Relaxed structures from a DFT study of these cases:
- an O vacancy near the interface of amorphous Al2O3 on amorphous InGaZnO4
- an O vacancy with added S near the interface of amorphous Al2O3 on amorphous InGaZnO4

They can include metastable forms and reference structures, such as a clean host or a free molecule. Learned potentials proposed many of the starting structures, and made any amorphous part.

A periodic cell (Al52Ga20In20O157SZn20, charge +2), relaxed in r2SCAN:
270
Lattice="11 0 0 0 11 0 0 0 25.6374" pbc="T T T"
O 7.564 9.497 0.233
Ga 8.29 3.763 0.32
O 0.263 9.929 0.255
In 2.571 3.957 0.509
Zn 6.943 0.272 0.685
Zn 3.543 0.544 0.677
O 5.683 7.203 0.653
Ga 5.688 5.317 1.07
O 8.964 5.337 1.101
In 3.563 7.52 1.091
In 9.399 9.097 1.054
O 5.85 3.248 1.178
In 10.944 6.152 1.168
O 1.381 7.731 1.153
O 3.835 5.39 1.351
O 9.086 2.665 1.609
Zn 10.988 2.909 1.648
O 3.324 9.841 1.632
O 3.096 2.202 1.657
O 0.417 0.984 1.755
Zn 1.448 9.654 1.848
O 0.931 4.488 2.187
O 5.817 0.294 2.37
O 9.629 7.557 2.54
O 8.776 10.618 2.461
Ga 5.764 2.131 2.565
O 6.387 5.576 2.861
Zn 8.445 5.824 2.947
Ga 10.35 0.321 3.076
O 4.284 7.715 3.098
Ga 2.829 2.026 3.448
Zn 8.833 2.89 3.495
O 0.374 9.742 3.504
In 4.255 9.899 3.514
O 1.019 6.715 3.742
O 7.131 2.125 3.82
O 4.577 2.708 3.896
Zn 4.951 4.719 3.936
Ga 1.317 4.874 3.986
Ga 10.71 7.994 3.978
In 7.353 10.934 4.105
Zn 2.845 7.126 4.245
O 2.919 0.397 4.263
O 9.372 4.551 4.252
In 6.035 7.336 4.259
O 1.613 3.014 4.355
O 10.084 1.467 4.493
O 6.003 9.402 4.502
O 3.188 5.202 4.603
O 7.93 6.899 4.976
Zn 1.565 10.189 5.025
O 2.92 8.835 5.124
Ga 5.739 2.455 5.466
O 6.159 4.272 5.508
O 8.718 10.053 5.477
Zn 0.121 2.936 5.641
O 10.642 8.146 5.789
O 6.614 0.934 5.935
O 0.838 4.895 5.933
In 8.277 4.992 5.933
O 5.085 6.83 6.11
In 2.79 4.072 6.414
In 9.757 0.521 6.455
O 4.166 2.377 6.595
In 8.638 8.225 6.563
Zn 0.258 6.532 6.717
O 0.82 10.746 6.74
In 3.873 8.275 6.886
Zn 2.758 0.92 6.985
O 9.744 2.599 7.045
O 1.521 2.51 7.154
Zn 5.677 5.367 7.286
O 4.188 10.378 7.265
O 9.367 6.302 7.376
O 1.731 7.649 7.608
In 6.362 10.788 7.598
O 7.426 4.378 7.755
O 7.043 8.808 7.815
Ga 0.826 9.274 7.881
O 8.425 0.4 8.128
O 4.046 4.522 8.114
In 8.067 2.526 8.495
Ga 4.385 2.625 8.54
O 6.058 1.803 8.64
O 10.138 9.076 8.648
In 0.2 3.021 8.723
O 3.288 1.105 9.049
Zn 8.478 5.512 8.994
O 4.165 8.283 8.997
Ga 3.855 10.197 9.149
O 6.01 6.077 9.238
O 1.958 9.738 9.349
Zn 2.299 7.518 9.538
In 6.268 8.106 9.629
O 10.907 1.172 9.653
O 9.405 3.809 9.652
O 1.601 3.936 9.938
O 5.628 10.283 9.901
In 9.352 10.892 9.951
Zn 1.627 0.507 10.076
Ga 4.652 5.157 10.059
Ga 10.037 7.943 10.145
O 8.384 7.089 10.2
O 4.429 3.318 10.362
O 0.537 6.947 10.389
Zn 6.109 1.172 10.499
O 8.047 1.469 10.588
O 3.376 6.359 10.735
Ga 2.758 3.03 11.146
O 9.806 9.397 11.332
In 0.944 5.259 11.535
O 2.14 1.396 11.682
In 9.22 2.8 11.662
O 5.856 5.268 11.799
Zn 7.854 6.326 11.935
O 3.34 9.289 11.915
Ga 4.096 7.534 11.955
O 5.86 8.153 11.974
O 5.218 1.122 12.159
O 10.995 3.526 12.303
Zn 5.01 10.246 12.337
O 2.573 4.273 12.461
O 8.455 4.624 12.457
O 10.052 1.067 12.846
Ga 0.892 1.336 13.028
S 5.649 4.413 13.181
O 8.341 7.819 13.206
Ga 9.803 9.052 13.155
Ga 2.171 9.234 13.339
O 0.545 8.294 13.436
Ga 5.914 2.075 13.496
O 0.428 5.639 13.618
O 3.411 7.094 13.558
O 7.699 2.358 13.833
Zn 3.562 5.104 13.768
Ga 6.689 8.382 13.761
O 1.509 10.838 13.947
O 6.23 10.15 13.985
Al 0.128 3.979 14.085
Al 8.032 4.158 14.082
O 1.06 2.523 14.376
Al 0.585 6.987 14.667
O 9.516 9.975 14.691
In 9.304 1.121 14.848
O 9.545 3.718 14.907
O 7.572 5.617 15.037
O 3.087 9.208 15.016
O 5.293 1.537 15.202
O 5.759 7.6 15.221
Al 3.63 7.524 15.398
O 4.114 5.752 15.613
Al 6.147 10.974 15.568
O 1.949 6.768 15.711
O 10.217 7.278 15.706
Al 2.005 10.484 15.684
O 3.098 3.488 15.807
Al 5.877 5.76 15.791
Al 1.443 2.541 16.119
O 0.7 4.292 16.128
O 7.759 0.386 16.173
Al 2.419 5.093 16.246
Al 8.652 6.549 16.159
Al 9.868 9.021 16.189
O 2.358 1.057 16.308
Al 4.605 2.769 16.369
O 8.187 8.305 16.385
O 0.537 9.7 16.378
O 10.601 1.874 16.533
O 5.873 4.059 16.524
Al 9.878 3.578 16.735
O 5.514 9.797 16.726
Al 6.517 8.273 16.925
O 8.953 5.134 17.208
O 8.126 2.797 17.275
O 6.684 6.402 17.335
O 3.939 7.73 17.324
Al 7.304 4.307 17.586
O 2.77 10.196 17.66
Al 7.887 1.141 17.78
O 4.369 1.99 17.907
Al 4.239 9.365 17.885
O 2.519 5.258 17.976
O 1.588 2.617 18.077
Al 1.033 9.612 18.087
Al 2.683 1.099 18.158
Al 2.761 6.93 18.424
O 10.348 3.521 18.543
O 10.175 9.111 18.47
Al 10.901 1.785 18.635
O 1.383 7.983 18.595
O 6.485 0.516 18.651
O 9.332 0.79 18.727
Al 1.145 4.321 18.726
O 6.693 8.516 18.7
O 0.905 0.225 18.829
O 0.102 5.77 18.889
Al 7.183 6.797 19.144
Al 9.443 5.071 19.223
O 7.44 4.763 19.297
O 8.926 6.869 19.297
Al 10.694 7.457 19.271
Al 5.155 1.535 19.481
Al 9.478 10.289 19.641
O 4.551 9.373 19.663
Al 6.38 9.976 19.828
O 3.393 0.918 19.862
O 3.465 6.77 20.02
O 0.453 1.93 20.442
O 1.853 4.27 20.409
O 5.948 6.408 20.359
O 6.012 2.822 20.46
O 8.004 10.158 20.512
Al 0.964 0.216 20.727
Al 6.151 4.641 20.803
Al 4.849 7.781 20.802
O 5.591 0.376 20.897
O 9.752 4.75 20.947
O 2.077 9.799 20.853
O 0.107 7.505 20.999
Al 3.767 10.509 20.966
Al 2.943 5.492 21.119
O 10.451 10.359 21.067
Al 1.27 3.002 21.516
O 6.207 8.799 21.476
O 4.378 4.577 21.65
Al 6.611 1.683 21.839
Al 0.046 5.813 21.827
Al 1.664 8.207 21.791
O 3.605 8.293 22.039
O 1.81 6.313 22.194
Al 7.599 9.634 22.157
O 8.275 2.362 22.265
O 7.19 4.874 22.307
Al 8.881 4.219 22.411
O 0.983 0.502 22.535
O 2.677 2.475 22.523
O 0.389 3.984 22.653
O 3.869 10.972 22.767
Al 4.138 3.377 22.933
Al 10.601 10.26 22.878
O 6.997 0.122 23.024
O 9.066 9.097 23.004
O 5.608 2.41 23.139
O 9.775 5.962 23.1
Al 2.456 0.868 23.321
O 0.769 8.89 23.286
O 5.023 6.471 23.579
Al 6.574 5.782 23.711
Al 4.137 7.939 23.661
Al 9.27 7.48 23.779
Al 5.351 10.86 23.755
Al 8.705 1.741 23.888
O 9.998 0.548 24.199
O 9.306 3.561 24.233
O 7.571 7.189 24.204
O 5.353 9.153 24.264
Al 0.092 3.95 24.356
O 4.057 3.496 24.699
O 2.821 8.068 24.791
O 2.137 0.533 24.977
Al 5.712 2.666 25.03
Al 1.037 8.414 25.024
O 6.684 4.629 25.099
O 5.195 0.832 25.248
O 7.497 1.97 25.193
O 0.998 5.166 25.224
O 10.266 7.677 25.239
Al 6.548 8.244 25.21
O 0.592 2.591 25.359
Al 0.435 0.759 25.515

A periodic cell (Al52Ga20In20O157SZn20, charge +2), relaxed in r2SCAN:
270
Lattice="11 0 0 0 11 0 0 0 25.6374" pbc="T T T"
O 7.565 9.498 0.237
Ga 8.292 3.763 0.32
O 0.264 9.93 0.258
In 2.573 3.96 0.509
Zn 6.94 0.272 0.683
Zn 3.543 0.544 0.678
O 5.685 7.205 0.655
Ga 5.69 5.319 1.071
O 8.965 5.338 1.101
In 3.565 7.521 1.094
In 9.4 9.096 1.056
O 5.85 3.25 1.177
In 10.944 6.152 1.168
O 1.382 7.731 1.155
O 3.838 5.391 1.355
O 9.089 2.666 1.609
Zn 10.991 2.911 1.649
O 3.325 9.841 1.633
O 3.097 2.203 1.657
O 0.42 0.985 1.757
Zn 1.45 9.653 1.85
O 0.932 4.491 2.19
O 5.818 0.295 2.37
O 9.63 7.557 2.544
O 8.78 10.617 2.467
Ga 5.764 2.132 2.563
O 6.39 5.579 2.863
Zn 8.446 5.824 2.946
Ga 10.354 0.322 3.077
O 4.287 7.717 3.101
Ga 2.83 2.028 3.447
Zn 8.835 2.892 3.495
O 0.377 9.742 3.507
In 4.259 9.902 3.513
O 1.023 6.72 3.748
O 7.133 2.128 3.817
O 4.577 2.711 3.894
Zn 4.951 4.723 3.934
Ga 1.319 4.878 3.987
Ga 10.71 7.995 3.983
In 7.357 10.937 4.105
O 2.921 0.398 4.26
O 9.37 4.553 4.254
Zn 2.848 7.131 4.251
In 6.038 7.34 4.263
O 1.615 3.016 4.356
O 10.084 1.467 4.495
O 6.005 9.406 4.506
O 3.189 5.205 4.605
O 7.93 6.904 4.985
Zn 1.57 10.191 5.025
O 2.926 8.839 5.13
Ga 5.738 2.459 5.463
O 6.158 4.275 5.507
O 8.713 10.055 5.489
Zn 0.12 2.939 5.641
O 10.643 8.148 5.794
O 6.62 0.942 5.931
O 0.838 4.896 5.933
In 8.275 4.995 5.935
O 5.089 6.833 6.113
In 2.79 4.071 6.413
In 9.761 0.522 6.459
O 4.165 2.373 6.593
In 8.639 8.227 6.575
Zn 0.258 6.531 6.72
O 0.826 10.746 6.742
In 3.877 8.277 6.893
Zn 2.754 0.919 6.993
O 9.744 2.599 7.046
O 1.519 2.511 7.154
Zn 5.676 5.367 7.288
O 4.202 10.378 7.279
O 9.366 6.302 7.381
O 1.734 7.646 7.609
In 6.366 10.791 7.587
O 7.424 4.374 7.757
O 7.043 8.817 7.832
Ga 0.826 9.27 7.879
O 8.425 0.399 8.13
O 4.046 4.518 8.113
In 8.067 2.524 8.496
Ga 4.385 2.621 8.535
O 6.056 1.79 8.637
O 10.138 9.073 8.646
In 0.201 3.022 8.724
O 3.284 1.105 9.05
Zn 8.475 5.51 8.998
O 4.168 8.282 9.001
O 6.009 6.074 9.239
Ga 3.857 10.196 9.161
O 1.958 9.736 9.348
Zn 2.3 7.519 9.541
O 10.904 1.169 9.646
In 6.266 8.103 9.64
O 9.405 3.808 9.651
O 1.607 3.931 9.937
O 5.606 10.277 9.963
In 9.348 10.892 9.956
Zn 1.621 0.502 10.074
Ga 4.654 5.152 10.064
Ga 10.038 7.941 10.145
O 8.384 7.088 10.201
O 4.435 3.311 10.357
O 0.538 6.946 10.389
Zn 6.104 1.19 10.504
O 8.045 1.474 10.588
O 3.374 6.354 10.736
Ga 2.764 3.02 11.143
O 9.807 9.396 11.331
In 0.959 5.259 11.534
O 2.137 1.39 11.68
In 9.221 2.804 11.664
O 5.854 5.259 11.799
Zn 7.854 6.328 11.938
O 3.343 9.28 11.913
Ga 4.093 7.525 11.962
O 5.864 8.133 11.977
O 5.211 1.13 12.162
O 10.996 3.532 12.3
Zn 5.034 10.239 12.283
O 2.585 4.265 12.456
O 8.456 4.626 12.459
O 10.054 1.071 12.845
Ga 0.894 1.336 13.03
S 5.65 4.41 13.185
O 8.343 7.819 13.208
Ga 9.806 9.049 13.156
Ga 2.177 9.238 13.339
O 0.549 8.295 13.435
Ga 5.914 2.073 13.501
O 0.447 5.638 13.62
O 3.409 7.083 13.563
O 7.701 2.358 13.835
Zn 3.561 5.092 13.778
Ga 6.689 8.383 13.763
O 1.51 10.839 13.949
O 6.231 10.151 13.975
Al 0.129 3.98 14.082
Al 8.032 4.158 14.084
O 1.063 2.527 14.375
Al 0.592 6.988 14.667
O 9.519 9.974 14.69
In 9.304 1.119 14.847
O 9.548 3.724 14.906
O 7.573 5.617 15.039
O 3.087 9.205 15.017
O 5.294 1.535 15.206
O 5.76 7.599 15.223
Al 3.63 7.522 15.401
O 4.114 5.751 15.62
Al 6.147 10.97 15.561
O 1.949 6.769 15.72
O 10.219 7.277 15.701
Al 2.007 10.482 15.685
O 3.099 3.488 15.807
Al 5.878 5.759 15.793
Al 1.443 2.541 16.119
O 0.702 4.291 16.134
O 7.758 0.384 16.171
Al 8.656 6.547 16.157
Al 9.87 9.02 16.187
O 2.358 1.056 16.309
Al 2.42 5.093 16.251
Al 4.606 2.768 16.37
O 8.19 8.302 16.386
O 0.538 9.699 16.379
O 10.601 1.875 16.53
O 5.875 4.058 16.524
Al 9.881 3.578 16.735
O 5.516 9.795 16.724
Al 6.519 8.272 16.925
O 8.954 5.134 17.209
O 8.127 2.796 17.273
O 6.684 6.401 17.337
O 3.94 7.731 17.327
Al 7.306 4.306 17.586
O 2.771 10.196 17.661
Al 7.886 1.14 17.777
O 4.369 1.991 17.909
Al 4.241 9.365 17.885
O 2.522 5.257 17.98
O 1.588 2.616 18.078
Al 1.034 9.611 18.088
Al 2.684 1.099 18.159
Al 2.762 6.931 18.425
O 10.348 3.52 18.543
O 10.176 9.109 18.472
Al 10.901 1.784 18.636
O 1.384 7.982 18.597
O 6.485 0.516 18.651
O 9.332 0.789 18.726
Al 1.145 4.32 18.726
O 6.695 8.517 18.7
O 0.905 0.225 18.83
O 0.102 5.77 18.89
Al 7.184 6.798 19.144
Al 9.444 5.07 19.224
O 7.441 4.761 19.297
O 8.927 6.868 19.299
Al 10.694 7.456 19.273
Al 5.156 1.535 19.482
Al 9.479 10.289 19.642
O 4.552 9.374 19.664
Al 6.381 9.976 19.829
O 3.394 0.918 19.864
O 3.466 6.771 20.022
O 0.453 1.929 20.443
O 1.853 4.27 20.41
O 5.949 6.408 20.36
O 6.012 2.822 20.461
O 8.004 10.159 20.513
Al 0.965 0.216 20.727
Al 6.152 4.641 20.803
Al 4.851 7.781 20.803
O 5.592 0.376 20.898
O 9.753 4.749 20.948
O 2.078 9.799 20.854
O 0.107 7.505 21.001
Al 3.768 10.508 20.966
Al 2.944 5.492 21.119
O 10.451 10.359 21.068
Al 1.27 3.002 21.517
O 6.208 8.799 21.477
O 4.378 4.578 21.65
Al 6.612 1.683 21.839
Al 0.048 5.813 21.828
Al 1.665 8.206 21.792
O 3.607 8.294 22.04
O 1.811 6.312 22.195
Al 7.6 9.635 22.158
O 8.276 2.362 22.266
O 7.191 4.874 22.308
Al 8.881 4.219 22.412
O 0.983 0.502 22.536
O 2.678 2.475 22.523
O 0.39 3.984 22.654
O 3.869 10.972 22.768
Al 4.138 3.377 22.933
Al 10.602 10.26 22.878
O 6.998 0.122 23.026
O 9.067 9.097 23.006
O 5.609 2.41 23.14
O 9.776 5.961 23.102
Al 2.457 0.868 23.321
O 0.77 8.89 23.288
O 5.024 6.472 23.582
Al 6.575 5.782 23.711
Al 4.139 7.939 23.662
Al 9.272 7.48 23.78
Al 5.352 10.861 23.755
Al 8.705 1.74 23.889
O 9.999 0.548 24.201
O 9.307 3.561 24.234
O 7.572 7.19 24.205
O 5.354 9.155 24.265
Al 0.093 3.95 24.357
O 4.058 3.498 24.699
O 2.823 8.069 24.794
O 2.137 0.533 24.977
Al 5.713 2.668 25.03
Al 1.039 8.415 25.026
O 6.686 4.63 25.099
O 5.195 0.833 25.249
O 7.498 1.97 25.194
O 0.999 5.166 25.225
O 10.267 7.678 25.241
Al 6.549 8.245 25.211
O 0.593 2.591 25.361
Al 0.436 0.759 25.516

A periodic cell (Al52Ga20In20O157SZn20, charge +3, net moment 1 μB), relaxed in r2SCAN:
270
Lattice="11 0 0 0 11 0 0 0 25.6374" pbc="T T T"
O 7.543 9.485 0.247
O 0.251 9.92 0.249
Ga 8.29 3.736 0.298
In 2.569 3.953 0.504
O 5.657 7.196 0.644
Zn 6.935 0.265 0.688
Zn 3.541 0.538 0.68
In 9.385 9.086 1.036
Ga 5.689 5.315 1.051
O 8.949 5.319 1.071
In 10.922 6.141 1.141
In 3.551 7.5 1.118
O 5.843 3.257 1.166
O 1.372 7.72 1.168
O 3.837 5.37 1.387
O 9.1 2.655 1.602
Zn -0.001 2.916 1.644
O 0.426 0.983 1.749
O 3.114 2.191 1.684
O 3.284 9.893 1.716
Zn 1.416 9.643 1.839
O 0.919 4.513 2.188
O 5.797 0.299 2.398
O 8.744 10.622 2.441
Ga 5.72 2.141 2.543
O 9.606 7.541 2.531
O 6.386 5.611 2.849
Zn 8.421 5.815 2.902
Ga 10.317 0.339 3.033
O 4.279 7.736 3.122
Ga 2.829 2.042 3.467
Zn 8.827 2.922 3.475
O 0.324 9.742 3.486
In 4.225 9.922 3.567
O 7.108 2.179 3.785
O 1.02 6.74 3.799
O 4.571 2.74 3.9
Zn 4.93 4.758 3.885
Ga 1.307 4.898 3.984
Ga 10.668 7.984 3.973
In 7.333 10.951 4.077
O 9.365 4.585 4.233
O 1.586 3.035 4.318
Zn 2.85 7.148 4.29
In 6.033 7.371 4.28
O 2.911 0.477 4.468
O 10.052 1.472 4.46
O 3.182 5.216 4.607
O 5.96 9.449 4.581
O 7.916 6.951 5.011
Zn 1.472 10.133 5.011
O 2.919 8.883 5.144
Ga 5.83 2.53 5.408
O 6.177 4.354 5.48
O 8.654 10.04 5.478
Zn 0.144 2.911 5.616
O 10.637 8.17 5.787
O 6.704 1.01 5.912
In 8.285 5.037 5.919
O 0.844 4.882 5.962
O 5.064 6.886 6.13
In 9.734 0.511 6.398
In 2.807 4.093 6.411
Zn 2.911 0.928 6.566
O 4.263 2.426 6.573
In 8.638 8.241 6.599
Zn 0.282 6.55 6.694
O 0.745 10.742 6.702
In 3.874 8.342 6.917
O 9.804 2.573 7.03
O 1.623 2.428 7.075
Zn 5.699 5.414 7.271
O 4.211 10.48 7.311
O 9.387 6.321 7.367
In 6.414 10.807 7.516
O 1.748 7.687 7.591
O 7.439 4.386 7.752
Ga 0.809 9.295 7.84
O 7.047 8.851 7.883
O 8.464 0.398 8.111
O 4.057 4.547 8.087
In 8.102 2.521 8.459
Ga 4.447 2.591 8.482
O 6.107 1.727 8.604
In 0.289 2.936 8.65
O 10.143 9.067 8.653
Zn 8.543 5.5 8.974
O 4.166 8.367 9.018
Ga 3.876 10.308 9.197
O 3.361 1.199 9.308
O 5.983 6.117 9.252
O 1.96 9.779 9.303
O 9.489 3.799 9.566
Zn 2.313 7.669 9.551
In 6.245 8.136 9.68
O 10.874 1.211 9.762
O 1.767 3.751 9.865
Ga 4.588 5.156 9.942
In 9.341 10.868 9.938
Zn 1.563 0.45 10.127
Ga 10.088 7.917 10.136
O 5.584 10.288 10.113
O 8.447 7.047 10.206
O 4.618 3.321 10.271
O 0.612 6.953 10.372
Zn 6.138 1.238 10.516
O 8.08 1.486 10.587
O 3.32 6.346 10.723
Ga 2.979 2.744 11.002
In 1.306 5.228 11.331
O 9.856 9.379 11.331
In 9.326 2.859 11.541
O 2.127 1.293 11.738
O 5.624 5.274 11.876
Zn 7.959 6.324 11.946
O 3.347 9.254 11.924
Ga 4.105 7.494 11.984
O 5.883 8.034 11.972
O 5.201 1.215 12.173
O 10.923 3.941 12.189
Zn 5.008 10.297 12.234
O 2.845 4.074 12.301
O 8.209 4.52 12.388
O 10.102 1.293 12.891
Ga 0.959 1.267 13.134
Ga 9.841 8.954 13.136
S 5.371 4.451 13.17
O 8.337 7.787 13.21
O 0.563 8.177 13.445
Ga 2.205 9.149 13.377
Ga 5.899 2.109 13.55
O 3.344 7.131 13.58
Ga 6.662 8.367 13.746
Zn 3.165 5.127 13.829
O 1.092 5.508 13.824
Al 0.19 4.015 13.926
O 6.198 10.141 13.938
O 7.657 2.421 13.987
O 1.447 10.736 13.996
Al 8.114 4.15 14.087
O 1.142 2.625 14.323
O 9.53 9.956 14.612
Al 0.682 6.938 14.748
In 9.267 1.086 14.848
O 9.677 3.957 14.842
O 7.48 5.559 14.979
O 3.099 9.204 15.055
O 5.26 1.521 15.223
O 5.732 7.589 15.214
Al 3.646 7.533 15.463
Al 6.116 10.949 15.545
O 4.062 5.744 15.599
O 10.172 7.194 15.587
Al 1.984 10.432 15.746
O 3.073 3.49 15.843
Al 5.823 5.735 15.808
O 1.958 6.845 15.914
Al 1.415 2.545 16.128
Al 8.593 6.502 16.122
Al 9.85 8.964 16.084
O 7.743 0.319 16.154
O 2.299 1.039 16.303
Al 2.424 5.102 16.342
O 8.185 8.28 16.337
O 10.567 1.906 16.377
Al 4.572 2.749 16.402
O 0.729 4.285 16.41
O 0.489 9.636 16.4
O 5.825 4.052 16.567
Al 9.918 3.603 16.72
O 5.499 9.786 16.718
Al 6.514 8.271 16.925
O 8.116 2.752 17.198
O 8.916 5.103 17.171
O 6.698 6.408 17.3
O 3.993 7.72 17.365
Al 7.301 4.242 17.58
O 2.731 10.162 17.646
Al 7.881 1.106 17.758
O 4.325 1.944 17.92
Al 4.231 9.372 17.897
O 1.54 2.552 18.121
O 2.592 5.24 18.059
Al 0.977 9.568 18.127
Al 2.639 1.061 18.178
Al 2.777 6.934 18.449
O 6.476 0.504 18.646
O 10.286 3.472 18.555
O 1.382 7.954 18.634
O 10.175 9.071 18.552
O 9.334 0.765 18.707
Al 10.887 1.777 18.746
Al 1.122 4.312 18.653
O 6.72 8.514 18.692
O 0.883 0.195 18.859
O 0.068 5.742 18.86
Al 7.179 6.784 19.131
Al 9.424 5.035 19.244
O 7.428 4.721 19.28
O 8.911 6.826 19.315
Al 10.679 7.419 19.298
Al 5.131 1.501 19.49
O 4.556 9.358 19.666
Al 9.472 10.275 19.664
Al 6.38 9.962 19.833
O 3.373 0.868 19.878
O 3.46 6.784 20.056
O 5.941 6.387 20.337
O 1.812 4.267 20.388
O 0.43 1.894 20.503
O 5.989 2.8 20.455
O 7.994 10.173 20.528
Al 0.962 0.179 20.762
Al 6.134 4.62 20.787
Al 4.854 7.759 20.822
O 5.587 0.353 20.905
O 2.06 9.759 20.859
O 9.749 4.716 20.962
O 0.097 7.455 21.021
Al 3.755 10.457 20.991
Al 2.927 5.469 21.101
O 10.435 10.349 21.098
Al 1.274 3.005 21.512
O 6.22 8.774 21.477
O 4.364 4.559 21.637
Al 6.598 1.668 21.831
Al 0.054 5.774 21.849
Al 1.66 8.171 21.794
O 3.615 8.323 22.051
O 1.826 6.296 22.209
Al 7.598 9.626 22.167
O 8.258 2.349 22.26
O 7.172 4.861 22.294
Al 8.857 4.198 22.411
O 2.67 2.457 22.517
O 0.989 0.451 22.568
O 0.415 3.987 22.661
O 3.87 10.965 22.782
Al 4.127 3.364 22.925
Al 10.597 10.231 22.898
O 7.005 0.117 23.041
O 9.059 9.079 23.022
O 5.596 2.392 23.14
O 9.77 5.929 23.119
Al 2.458 0.858 23.331
O 0.762 8.851 23.294
O 5.015 6.476 23.565
Al 6.562 5.775 23.694
Al 4.132 7.944 23.671
Al 9.265 7.455 23.778
Al 5.353 10.861 23.763
Al 8.684 1.708 23.875
O 9.989 0.536 24.209
O 9.306 3.532 24.222
O 7.564 7.173 24.209
O 5.352 9.155 24.269
Al 0.087 3.946 24.352
O 4.046 3.49 24.695
O 2.829 8.077 24.823
O 2.139 0.528 24.991
Al 5.707 2.67 25.02
Al 1.036 8.399 25.027
O 6.672 4.616 25.079
O 7.492 1.965 25.196
O 0.998 5.162 25.221
O 10.259 7.662 25.244
Al 6.538 8.232 25.206
O 5.195 0.829 25.265
O 0.603 2.593 25.362
Al 0.431 0.757 25.506
